Relaxed structures: Pnma CaZrO3(010) on F-43m GaAs(100)

1 cell of CaZrO3(010) on 2 of GaAs(100), with [100] along [001]; the film is strained by +1.4% and −2.0% in the plane and +0.3% along its normal. The learned potential PET-MAD placed the film on the substrate, for up to three pairs of terminations. DFT then relaxed up to 6 Å on each side of the interface, with the rest of the substrate held and the rest of the film rigid, and the same atoms of each slab alone.

The interface (16 As, 10 Ca, 16 Ga, 30 O and 10 Zr atoms), relaxed in r2SCAN+rVV10:
82
Lattice="3.9949 3.9949 0 -3.9949 3.9949 0 0 0 56" pbc="T T F"
Ga -3.994 3.994 7.54
As -0.006 2.286 7.634
As -0.003 5.702 7.634
Ga 1.994 1.995 9.142
Ga 1.993 5.991 9.141
As -2 3.992 10.589
As 1.999 3.991 10.588
Ga 0 0 11.997
Ga 0 3.995 11.997
As 0 1.998 13.409
As 0 5.992 13.409
Ga -1.998 1.998 14.822
Ga 1.998 1.998 14.822
As -1.998 3.995 16.234
As 1.997 3.995 16.234
Ga 0 0 17.647
Ga 0 3.995 17.647
As 0 1.998 19.059
As 0 5.992 19.059
Ga -1.998 1.998 20.471
Ga 1.998 1.998 20.471
As -1.998 3.995 21.884
As 1.997 3.995 21.884
Ga 0 0.011 23.305
Ga -0.001 3.993 23.279
As -0.009 2.023 24.704
As 0.012 5.98 24.688
Ga -1.984 5.997 26.09
Ga 1.985 5.993 26.138
As -2.279 4.037 27.55
As 2.262 3.981 27.56
Ga -0.012 3.866 28.174
O -0.047 3.499 30.02
O 1.441 5.941 30.315
Zr -2.06 3.925 30.524
Zr 2.006 4.034 30.536
O -1.797 5.938 30.934
O -0.052 0.244 31.029
Ca 0.236 2.086 32.447
Ca 0.084 6.135 32.39
O -1.691 3.436 32.464
O 1.378 4.19 32.472
O -0.012 0.394 34.031
O -1.591 5.958 34.025
Zr 1.989 3.948 34.487
Zr -2.017 3.958 34.484
O -0.007 3.563 34.945
O 1.587 5.96 34.924
Ca -0.24 1.816 36.474
O 2.571 3.693 36.475
O -2.264 4.549 36.475
Ca -0.15 5.725 36.475
O -0.01 3.546 38.031
O 1.572 5.963 38.026
Zr -2.009 3.963 38.48
Zr 1.986 3.963 38.48
O -0.013 0.383 38.931
O -1.601 5.959 38.937
Ca 0.218 2.115 40.485
O -1.753 3.377 40.486
O 1.403 4.234 40.486
Ca 0.126 6.195 40.485
O -0.012 0.384 42.041
O -1.598 5.959 42.036
Zr -2.008 3.963 42.491
Zr 1.987 3.964 42.492
O -0.008 3.55 42.944
O 1.576 5.963 42.949
Ca -0.221 1.805 44.476
O 2.57 3.707 44.48
O -2.262 4.547 44.48
Ca -0.172 5.748 44.479
O -0.028 3.437 46.125
O 1.46 5.943 46.126
Zr 2.008 3.947 46.524
Zr -2.023 3.982 46.525
O -0.026 0.47 46.911
O -1.505 5.944 46.912
Ca 0.068 2.296 48.295
Ca 0.321 6.035 48.296
O -1.851 3.396 48.477
O 1.421 4.119 48.476

The strained slab of Pnma CaZrO3(010) alone (10 Ca, 30 O and 10 Zr atoms), relaxed in r2SCAN+rVV10:
50
Lattice="3.9949 3.9949 0 -3.9949 3.9949 0 0 0 32" pbc="T T F"
O -0.014 3.483 6.823
O 1.511 5.956 6.816
Zr -1.911 3.881 7.258
Zr 1.906 4.06 7.257
O -0.05 0.188 7.611
O -1.787 5.919 7.609
Ca 0.251 2.025 9.038
Ca 0.049 6.222 9.038
O -1.709 3.368 9.17
O 1.394 4.264 9.169
O -0.008 0.36 10.694
O -1.616 5.963 10.689
Zr -2.012 3.961 11.184
Zr 1.984 3.958 11.184
O -0.003 3.604 11.663
O 1.629 5.968 11.664
Ca -0.236 1.827 13.168
O 2.575 3.704 13.169
O -2.26 4.56 13.169
Ca -0.146 5.735 13.168
O -0.006 3.557 14.725
O 1.576 5.973 14.72
Zr -2.005 3.973 15.174
Zr 1.99 3.974 15.174
O -0.009 0.393 15.625
O -1.597 5.969 15.631
Ca 0.222 2.126 17.179
O -1.749 3.387 17.18
O 1.407 4.244 17.18
Ca 0.13 6.205 17.179
O -0.009 0.394 18.734
O -1.594 5.969 18.73
Zr -2.005 3.974 19.185
Zr 1.99 3.974 19.185
O -0.004 3.56 19.637
O 1.58 5.973 19.643
Ca -0.218 1.815 21.17
O 2.574 3.717 21.174
O -2.259 4.557 21.173
Ca -0.168 5.759 21.173
O -0.024 3.447 22.819
O 1.464 5.953 22.82
Zr -2.02 3.993 23.218
Zr 2.012 3.957 23.218
O -0.023 0.481 23.605
O -1.501 5.955 23.606
Ca 0.072 2.307 24.989
Ca 0.325 6.046 24.99
O -1.848 3.406 25.171
O 1.425 4.129 25.17

The interface (16 As, 10 Ca, 16 Ga, 30 O and 10 Zr atoms), relaxed in r2SCAN+rVV10:
82
Lattice="3.9949 3.9949 0 -3.9949 3.9949 0 0 0 56" pbc="T T F"
Ga -3.994 3.994 7.517
As -0.006 2.286 7.612
As -0.003 5.702 7.611
Ga 1.994 1.995 9.119
Ga 1.993 5.991 9.118
As -2 3.992 10.567
As 1.999 3.991 10.566
Ga 0 0 11.974
Ga 0 3.995 11.974
As 0 1.998 13.387
As 0 5.992 13.387
Ga -1.998 1.998 14.799
Ga 1.998 1.998 14.799
As -1.998 3.995 16.212
As 1.997 3.995 16.212
Ga 0 0 17.624
Ga 0 3.995 17.624
As 0 1.998 19.036
As 0 5.992 19.036
Ga -1.998 1.998 20.449
Ga 1.998 1.998 20.449
As -1.998 3.995 21.861
As 1.997 3.995 21.861
Ga 0.002 0.026 23.278
Ga -0.002 3.992 23.262
As -0.018 2.022 24.699
As 0.023 5.995 24.652
Ga -1.964 5.949 26.04
Ga 1.967 5.969 26.135
As -2.265 4.046 27.538
As 2.228 3.93 27.571
Ga -0.02 3.758 28.259
O -0.3 3.292 30.072
Ca 2.38 5.312 30.244
Ca -1.645 5.376 30.226
O 0.404 6.299 30.249
O 0.587 1.062 31.639
O 2.182 3.466 31.642
Zr 0.209 3.089 32.15
Zr 0.214 7.043 32.076
O -1.782 2.594 32.527
O -0.265 5.034 32.632
O 0.799 2.793 34.127
Ca 1.993 4.914 34.147
O -0.052 7.642 34.146
Ca -1.952 4.829 34.168
O -1.786 2.644 35.686
O -0.204 5.06 35.681
Zr 0.21 3.061 36.135
Zr 0.209 7.056 36.135
O 0.618 1.062 36.592
O 2.205 3.476 36.586
O -0.374 3.332 38.141
Ca 2.436 5.208 38.14
Ca -1.65 5.293 38.14
O 0.465 6.47 38.141
O 0.621 1.062 39.692
O 2.206 3.477 39.696
Zr 0.21 3.061 40.147
Zr 0.21 7.056 40.146
O -1.785 2.648 40.599
O -0.201 5.061 40.604
O 0.794 2.791 42.152
Ca -1.927 4.822 42.152
Ca 1.979 4.909 42.152
O -0.046 7.642 42.152
O -1.786 2.644 43.708
O -0.204 5.06 43.704
Zr 0.203 3.044 44.144
Zr 0.197 7.047 44.146
O 0.61 1.055 44.63
O 2.2 3.463 44.623
O -0.387 3.344 46.156
O 0.491 6.455 46.156
Ca 2.453 5.124 46.275
Ca -1.722 5.304 46.277
O 0.443 1.015 47.724
O 2.161 3.289 47.718
Zr 0.125 3.149 48.07
Zr 0.298 6.97 48.071
O -1.798 2.561 48.486
O -0.286 5.047 48.493

The strained slab of Pnma CaZrO3(010) alone (10 Ca, 30 O and 10 Zr atoms), relaxed in r2SCAN+rVV10:
50
Lattice="3.9949 3.9949 0 -3.9949 3.9949 0 0 0 32" pbc="T T F"
O -0.353 3.24 6.833
O 0.377 6.506 6.833
Ca -1.448 5.16 7.01
Ca 2.296 5.41 7.01
O 0.723 1.068 8.389
O 2.199 3.586 8.389
Zr 0.238 3.063 8.781
Zr 0.2 7.096 8.781
O -1.797 2.565 9.186
O -0.299 5.061 9.185
O 0.791 2.816 10.818
Ca -1.941 4.854 10.822
Ca 1.99 4.917 10.825
O -0.046 7.651 10.818
O -1.786 2.658 12.364
O -0.203 5.074 12.36
Zr 0.211 3.075 12.814
Zr 0.21 7.07 12.814
O 0.619 1.076 13.27
O 2.206 3.49 13.264
O -0.373 3.346 14.819
Ca 2.437 5.222 14.819
Ca -1.649 5.307 14.819
O 0.466 6.484 14.819
O 0.621 1.076 16.37
O 2.207 3.491 16.374
Zr 0.211 3.075 16.825
Zr 0.211 7.07 16.825
O -1.784 2.662 17.277
O -0.2 5.075 17.282
O 0.795 2.805 18.831
Ca -1.926 4.837 18.83
Ca 1.979 4.923 18.83
O -0.045 7.656 18.831
O -1.786 2.658 20.386
O -0.203 5.074 20.382
Zr 0.203 3.059 20.823
Zr 0.198 7.061 20.824
O 0.611 1.069 21.309
O 2.201 3.477 21.301
O -0.387 3.358 22.834
O 0.492 6.469 22.835
Ca 2.454 5.138 22.953
Ca -1.721 5.318 22.956
O 0.444 1.029 24.402
O 2.162 3.303 24.396
Zr 0.126 3.163 24.749
Zr 0.299 6.984 24.749
O -1.797 2.575 25.164
O -0.285 5.061 25.172

The interface (16 As, 10 Ca, 16 Ga, 30 O and 10 Zr atoms), relaxed in r2SCAN+rVV10:
82
Lattice="3.9949 3.9949 0 -3.9949 3.9949 0 0 0 57.6" pbc="T T F"
As 0.002 5.972 6.983
Ga -1.498 5.989 8.768
Ga 1.494 5.989 8.774
As -1.999 3.994 10.094
As 1.998 3.991 10.096
Ga 0 0.022 11.527
Ga -0.001 3.974 11.526
As 0 1.998 12.942
As 0 5.992 12.942
Ga -1.998 1.998 14.355
Ga 1.998 1.998 14.355
As -1.998 3.995 15.767
As 1.997 3.995 15.767
Ga 0 0 17.179
Ga 0 3.995 17.179
As 0 1.998 18.592
As 0 5.992 18.592
Ga -1.998 1.998 20.004
Ga 1.998 1.998 20.004
As -1.998 3.995 21.417
As 1.997 3.995 21.417
Ga 0 0 22.829
Ga 0 3.995 22.829
As -0.001 5.99 24.212
As -0.007 1.989 24.263
Ga -1.957 5.979 25.645
Ga 1.946 5.972 25.66
As -1.985 3.985 27.085
As 1.982 3.968 27.096
Ga -0.009 3.038 28.2
Ga 0.006 0.431 28.413
As 0.018 1.318 30.577
Ca 2.219 2.865 32.108
O -3.812 4.092 32.075
O -0.635 4.954 32.147
Ca -1.836 3.024 32.175
O 0.452 2.703 33.606
O 1.99 5.188 33.606
Zr -0.007 4.731 34.024
Zr -0.039 0.755 34.127
O -2.031 4.266 34.514
O -0.457 6.734 34.509
O -0.291 1.331 36.09
Ca 1.839 2.507 36.086
Ca -2.267 2.582 36.094
O 0.573 4.461 36.094
O -2.016 4.306 37.639
O -0.434 6.722 37.634
Zr -0.021 0.727 38.088
Zr -0.02 4.723 38.088
O 0.388 2.723 38.545
O 1.975 5.137 38.539
Ca -1.789 2.874 40.093
Ca 2.115 2.959 40.093
O -3.76 4.136 40.094
O -0.604 4.993 40.094
O 0.391 2.723 41.645
O 1.976 5.138 41.649
Zr -0.02 0.727 42.099
Zr -0.02 4.723 42.099
O -2.015 4.309 42.552
O -0.43 6.722 42.557
O -0.276 1.314 44.105
Ca 1.838 2.489 44.105
Ca -2.246 2.575 44.105
O 0.564 4.452 44.105
O -2.016 4.306 45.661
O -0.434 6.722 45.657
Zr -0.033 0.719 46.099
Zr -0.027 4.706 46.097
O 0.38 2.716 46.583
O 1.97 5.125 46.576
O -3.734 4.122 48.109
O -0.617 5.005 48.108
Ca -1.772 2.791 48.228
Ca 2.043 2.97 48.23
O 0.213 2.677 49.676
O 1.931 4.951 49.671
Zr 0.068 0.641 50.024
Zr -0.105 4.811 50.023
O -2.028 4.223 50.439
O -0.516 6.708 50.446
